Relaxed structures from a DFT study of one Xe atom on free-standing pristine hexagonal bilayer SiO2

They can include metastable forms, forms that only their symmetry keeps from distorting, and reference structures, such as a clean host or a free molecule. Many lattices were held, and may come from another functional. Learned potentials proposed many of the starting structures, and made any amorphous part.

A sheet (56 O, 28 Si and 1 Xe atoms), relaxed in r2SCAN+rVV10:
85
Lattice="13.1536 4.5565 0 -10.5229 9.1131 0 0 0 18" pbc="T T F"
O -1.328 2.302 5.474
O 1.302 2.254 5.474
O 3.933 2.301 5.474
O -5.234 4.556 5.475
O 0.028 4.556 5.474
O 5.289 4.556 5.474
O 10.551 4.557 5.474
O -6.59 6.811 5.474
O -1.329 6.811 5.474
O 3.933 6.811 5.474
O 9.194 6.811 5.474
O -3.959 6.858 5.474
O 1.302 6.858 5.475
O 6.563 6.858 5.474
O -7.865 9.112 5.474
O -2.603 9.113 5.474
O 2.658 9.113 5.474
O -3.959 11.367 5.474
O -1.329 11.415 5.474
O 1.302 11.368 5.474
O 3.932 11.415 5.474
Si 2.631 1.518 6.01
Si 0.001 3.037 6.01
Si 5.262 3.037 6.01
Si -5.261 6.075 6.01
Si 0 6.075 6.01
Si 5.262 6.075 6.01
Si 10.523 6.076 6.009
Si -7.892 7.594 6.009
Si -2.63 7.594 6.01
Si 2.631 7.594 6.01
Si 7.893 7.594 6.01
Si -2.63 10.632 6.01
Si 2.631 10.632 6.009
Si 0 12.151 6.009
O 2.632 1.517 7.622
O 0.001 3.037 7.622
O 5.261 3.037 7.622
O -5.262 6.076 7.622
O -0.001 6.074 7.622
O 5.262 6.075 7.622
O 10.523 6.077 7.622
O -7.892 7.593 7.622
O -2.63 7.594 7.622
O 2.632 7.595 7.622
O 7.893 7.593 7.622
O -2.629 10.632 7.622
O 2.63 10.632 7.622
O 0 12.151 7.622
Si 2.632 1.519 9.235
Si 0.001 3.038 9.235
Si 5.262 3.038 9.235
Si -5.261 6.075 9.235
Si 0 6.075 9.235
Si 5.262 6.075 9.235
Si 10.523 6.076 9.235
Si -7.891 7.593 9.235
Si -2.63 7.594 9.235
Si 2.631 7.594 9.235
Si 7.893 7.594 9.235
Si -2.63 10.632 9.235
Si 2.631 10.632 9.235
Si 0 12.151 9.235
O -1.308 2.266 9.77
O 1.324 2.292 9.77
O 3.955 2.264 9.771
O 6.585 2.292 9.77
O -0.015 4.557 9.771
O 5.246 4.556 9.77
O 10.507 4.557 9.77
O -6.569 6.848 9.771
O -3.938 6.821 9.771
O -1.307 6.848 9.771
O 1.323 6.821 9.77
O 3.954 6.848 9.771
O 6.585 6.821 9.771
O 9.216 6.848 9.771
O -7.905 9.113 9.77
O -2.646 9.113 9.77
O 2.615 9.113 9.771
O 7.877 9.113 9.77
O -1.307 11.378 9.771
O 1.323 11.404 9.77
O 3.955 11.377 9.77
Xe -0.007 0.006 12.526

A sheet (56 O, 28 Si and 1 Xe atoms), relaxed in r2SCAN+rVV10:
85
Lattice="13.1536 4.5565 0 -10.5229 9.1131 0 0 0 18" pbc="T T F"
O 3.952 2.299 6.812
O -0.009 4.572 6.812
O -6.559 6.835 6.812
O 9.187 6.83 6.812
O 2.645 9.097 6.812
O -1.324 11.376 6.812
O -1.33 2.29 6.885
O 1.316 2.293 6.886
O 10.51 4.55 6.886
O -5.259 4.557 6.859
O 5.284 4.559 6.85
O -3.936 6.823 6.85
O -1.31 6.85 6.85
O 1.314 6.837 6.859
O 3.938 6.815 6.85
O 6.564 6.852 6.85
O -7.875 9.12 6.885
O -2.646 9.11 6.851
O -3.948 11.388 6.858
O 1.312 11.372 6.885
O 3.958 11.383 6.886
Si 2.654 1.541 7.389
Si 5.263 3.042 7.385
Si -0.008 3.069 7.389
Si -5.256 6.076 7.385
Si -0.003 6.079 7.385
Si 5.262 6.075 7.387
Si 10.492 6.085 7.389
Si -7.861 7.585 7.389
Si -2.63 7.594 7.388
Si 2.634 7.59 7.385
Si 7.888 7.594 7.385
Si -2.633 10.627 7.385
Si 2.638 10.6 7.389
Si -0.023 12.128 7.389
Xe 0 0 8.999
O 2.736 1.589 9
O 5.249 3.038 9
O -0.008 3.164 9
O -5.267 6.087 9
O -0.007 6.065 9
O 5.262 6.076 8.999
O 10.41 6.132 9
O -7.779 7.538 9
O -2.631 7.594 9
O 2.638 7.605 9
O 7.898 7.583 9
O 2.638 10.506 9
O -2.618 10.631 9
O -0.105 12.081 9
Si 2.654 1.541 10.611
Si 5.263 3.042 10.614
Si -0.008 3.069 10.611
Si -5.257 6.076 10.614
Si -0.003 6.079 10.615
Si 5.262 6.075 10.611
Si 10.492 6.085 10.611
Si -7.861 7.585 10.611
Si -2.631 7.594 10.611
Si 2.634 7.59 10.615
Si 7.887 7.594 10.614
Si -2.633 10.627 10.615
Si 2.638 10.6 10.611
Si -0.023 12.129 10.611
O -1.327 2.286 11.115
O 1.318 2.296 11.115
O 6.578 2.28 11.141
O 5.279 4.559 11.148
O 10.506 4.55 11.115
O -3.933 6.819 11.149
O 1.316 6.833 11.141
O 3.94 6.819 11.149
O 6.566 6.848 11.149
O -1.308 6.854 11.149
O -7.88 9.12 11.115
O -2.651 9.11 11.149
O 7.89 9.113 11.141
O 1.315 11.377 11.115
O 3.96 11.38 11.115
O 3.954 2.295 11.188
O -0.014 4.572 11.188
O -6.557 6.839 11.188
O 9.189 6.834 11.188
O 2.64 9.097 11.188
O -1.322 11.372 11.188

A sheet (56 O, 28 Si and 1 Xe atoms), relaxed in r2SCAN+rVV10:
85
Lattice="13.1536 4.5565 0 -10.5229 9.1131 0 0 0 18" pbc="T T F"
Xe -10.522 9.112 5.458
O -1.318 2.28 8.246
O 1.315 2.277 8.246
O 3.945 2.281 8.245
O -5.259 4.556 8.244
O 0.001 4.556 8.244
O 5.265 4.556 8.244
O 10.523 4.555 8.246
O -6.577 6.833 8.244
O -3.946 6.835 8.244
O -1.316 6.833 8.244
O 1.315 6.836 8.244
O 3.945 6.832 8.245
O 6.575 6.837 8.244
O 9.206 6.832 8.244
O -7.888 9.113 8.246
O -2.629 9.112 8.244
O 2.634 9.113 8.244
O -3.947 11.389 8.244
O -1.316 11.391 8.244
O 1.314 11.388 8.246
O 3.946 11.392 8.246
Si 2.631 1.52 8.781
Si -0.001 3.038 8.781
Si 5.263 3.038 8.78
Si -5.261 6.075 8.78
Si 0 6.075 8.78
Si 5.262 6.075 8.78
Si 10.522 6.075 8.781
Si -7.891 7.594 8.781
Si -2.63 7.593 8.78
Si 2.631 7.594 8.78
Si 7.892 7.594 8.78
Si -2.631 10.631 8.78
Si 2.631 10.631 8.781
Si -0.001 12.149 8.781
O 2.631 1.519 10.394
O 0 3.038 10.393
O 5.262 3.038 10.393
O -5.262 6.075 10.393
O 0 6.075 10.393
O 5.261 6.075 10.393
O 10.523 6.075 10.393
O -7.892 7.594 10.394
O -2.63 7.594 10.393
O 2.63 7.595 10.393
O 7.892 7.594 10.393
O -2.63 10.632 10.393
O 2.631 10.631 10.394
O 0 12.15 10.393
Si 2.63 1.519 12.006
Si 0 3.038 12.006
Si 5.261 3.038 12.006
Si -5.262 6.075 12.006
Si 0 6.075 12.006
Si 5.261 6.075 12.006
Si 10.522 6.075 12.006
Si -7.892 7.595 12.007
Si -2.631 7.594 12.006
Si 2.631 7.595 12.006
Si 7.892 7.594 12.006
Si -2.631 10.632 12.005
Si 2.631 10.632 12.006
Si 0 12.151 12.006
O -1.292 2.237 12.541
O 3.969 2.238 12.541
O 1.339 2.32 12.541
O 6.6 2.319 12.541
O -0.048 4.557 12.541
O 5.214 4.557 12.541
O 10.475 4.557 12.541
O -3.922 6.794 12.541
O 1.339 6.794 12.541
O 6.6 6.794 12.541
O -6.553 6.876 12.541
O -1.292 6.876 12.541
O 3.969 6.876 12.54
O 9.231 6.876 12.541
O -7.94 9.113 12.542
O -2.678 9.113 12.541
O 2.584 9.113 12.542
O 7.844 9.113 12.541
O -1.292 11.35 12.541
O 1.339 11.433 12.541
O 3.97 11.351 12.541
